Relaxed structures: Ca3Cu2O5

In Ca3Cu2O5, a fraction x of the Cu atoms was replaced by Mn. Every composition used one cell of 10 atoms with 2 of these sites, and the atoms and the lattice relaxed.

Ca3Cu2O5 (Immm), relaxed in BLYP (VASP):
{"group": "Immm", "cell": {"a": 3.291, "b": 3.883, "c": 20.17}, "sites": [["Ca", "2a", 0, 0, 0], ["Ca", "4i", 0, 0, 0.1883], ["Cu", "4i", 0, 0, 0.4021], ["O", "2c", 0, 0, 0.5], ["O", "4i", 0, 0, 0.3038], ["O", "4j", 0, 0.5, 0.4031]]}

Ca3Cu2O5 (Immm), relaxed in MS1 (VASP):
{"group": "Immm", "cell": {"a": 3.256, "b": 3.828, "c": 19.927}, "sites": [["Ca", "2a", 0, 0, 0], ["Ca", "4i", 0, 0, 0.1876], ["Cu", "4i", 0, 0, 0.4025], ["O", "2c", 0, 0, 0.5], ["O", "4i", 0, 0, 0.3049], ["O", "4j", 0, 0.5, 0.4038]]}

Ca3Cu2O5 (Immm), relaxed in AM05 (SIESTA):
{"group": "Immm", "cell": {"a": 3.215, "b": 3.81, "c": 19.796}, "sites": [["Ca", "2a", 0, 0, 0], ["Ca", "4i", 0, 0, 0.188], ["Cu", "4i", 0, 0, 0.4024], ["O", "2c", 0, 0, 0.5], ["O", "4i", 0, 0, 0.3045], ["O", "4j", 0, 0.5, 0.4034]]}

Ca3MnCuO5 (Imm2), spin-polarized, relaxed in PBEsol (our DFT code):
{"group": "Imm2", "cell": {"a": 3.211, "b": 3.772, "c": 19.848}, "sites": [["Ca", "2a", 0, 0, 0.1895], ["Ca", "2a", 0, 0, 0.8131], ["Ca", "2a", 0, 0, 0.9969], ["Cu", "2a", 0, 0, 0.4021], ["Mn", "2a", 0, 0, 0.5977], ["O", "2a", 0, 0, 0.3019], ["O", "2a", 0, 0, 0.5038], ["O", "2a", 0, 0, 0.6933], ["O", "2b", 0, 0.5, 0.4043], ["O", "2b", 0, 0.5, 0.5974]]}

Ca3MnCuO5 (Imm2), spin-polarized, relaxed in BLYP (VASP):
{"group": "Imm2", "cell": {"a": 3.295, "b": 3.837, "c": 20.644}, "sites": [["Ca", "2a", 0, 0, 0.1904], ["Ca", "2a", 0, 0, 0.8119], ["Ca", "2a", 0, 0, 0.9955], ["Cu", "2a", 0, 0, 0.4008], ["Mn", "2a", 0, 0, 0.5985], ["O", "2a", 0, 0, 0.2997], ["O", "2a", 0, 0, 0.5065], ["O", "2a", 0, 0, 0.6931], ["O", "2b", 0, 0.5, 0.4045], ["O", "2b", 0, 0.5, 0.5992]]}

Ca3MnCuO5 (Imm2), spin-polarized, relaxed in r2SCAN+rVV10 (our DFT code):
{"group": "Imm2", "cell": {"a": 3.209, "b": 3.778, "c": 19.995}, "sites": [["Ca", "2a", 0, 0, 0.1898], ["Ca", "2a", 0, 0, 0.8128], ["Ca", "2a", 0, 0, 0.9968], ["Cu", "2a", 0, 0, 0.4017], ["Mn", "2a", 0, 0, 0.5978], ["O", "2a", 0, 0, 0.3018], ["O", "2a", 0, 0, 0.504], ["O", "2a", 0, 0, 0.6934], ["O", "2b", 0, 0.5, 0.4046], ["O", "2b", 0, 0.5, 0.5975]]}

Ca3MnCuO5 (Imm2), spin-polarized, relaxed in MS1 (VASP):
{"group": "Imm2", "cell": {"a": 3.279, "b": 3.801, "c": 20.136}, "sites": [["Ca", "2a", 0, 0, 0.1889], ["Ca", "2a", 0, 0, 0.8127], ["Ca", "2a", 0, 0, 0.9976], ["Cu", "2a", 0, 0, 0.4015], ["Mn", "2a", 0, 0, 0.5981], ["O", "2a", 0, 0, 0.3021], ["O", "2a", 0, 0, 0.5043], ["O", "2a", 0, 0, 0.6929], ["O", "2b", 0, 0.5, 0.4044], ["O", "2b", 0, 0.5, 0.5975]]}

Ca3MnCuO5 (Imm2), spin-polarized, relaxed in HSE06 (our DFT code):
{"group": "Imm2", "cell": {"a": 3.245, "b": 3.793, "c": 20.016}, "sites": [["Ca", "2a", 0, 0, 0.1897], ["Ca", "2a", 0, 0, 0.8123], ["Ca", "2a", 0, 0, 0.9974], ["Cu", "2a", 0, 0, 0.4018], ["Mn", "2a", 0, 0, 0.5978], ["O", "2a", 0, 0, 0.3021], ["O", "2a", 0, 0, 0.5039], ["O", "2a", 0, 0, 0.693], ["O", "2b", 0, 0.5, 0.4043], ["O", "2b", 0, 0.5, 0.5977]]}

Ca3MnCuO5 (Imm2), spin-polarized, relaxed in AM05 (SIESTA):
{"group": "Imm2", "cell": {"a": 3.221, "b": 3.789, "c": 20.041}, "sites": [["Ca", "2a", 0, 0, 0.1898], ["Ca", "2a", 0, 0, 0.813], ["Ca", "2a", 0, 0, 0.9965], ["Cu", "2a", 0, 0, 0.4019], ["Mn", "2a", 0, 0, 0.5978], ["O", "2a", 0, 0, 0.3014], ["O", "2a", 0, 0, 0.5047], ["O", "2a", 0, 0, 0.6928], ["O", "2b", 0, 0.5, 0.4045], ["O", "2b", 0, 0.5, 0.5977]]}

Ca3Mn2O5 (Immm), spin-polarized, relaxed in PBEsol (our DFT code):
{"group": "Immm", "cell": {"a": 3.262, "b": 3.764, "c": 19.543}, "sites": [["Ca", "2a", 0, 0, 0], ["Ca", "4i", 0, 0, 0.1873], ["Mn", "4i", 0, 0, 0.4023], ["O", "2c", 0, 0, 0.5], ["O", "4i", 0, 0, 0.3051], ["O", "4j", 0, 0.5, 0.4035]]}

Ca3Mn2O5 (Immm), spin-polarized, relaxed in r2SCAN+rVV10 (our DFT code):
{"group": "Immm", "cell": {"a": 3.268, "b": 3.799, "c": 19.726}, "sites": [["Ca", "2a", 0, 0, 0], ["Ca", "4i", 0, 0, 0.188], ["Mn", "4i", 0, 0, 0.4023], ["O", "2c", 0, 0, 0.5], ["O", "4i", 0, 0, 0.3047], ["O", "4j", 0, 0.5, 0.4033]]}

Ca3Mn2O5 (Immm), spin-polarized, relaxed in HSE06 (our DFT code):
{"group": "Immm", "cell": {"a": 3.308, "b": 3.813, "c": 19.773}, "sites": [["Ca", "2a", 0, 0, 0], ["Ca", "4i", 0, 0, 0.1882], ["Mn", "4i", 0, 0, 0.4024], ["O", "2c", 0, 0, 0.5], ["O", "4i", 0, 0, 0.3049], ["O", "4j", 0, 0.5, 0.4032]]}
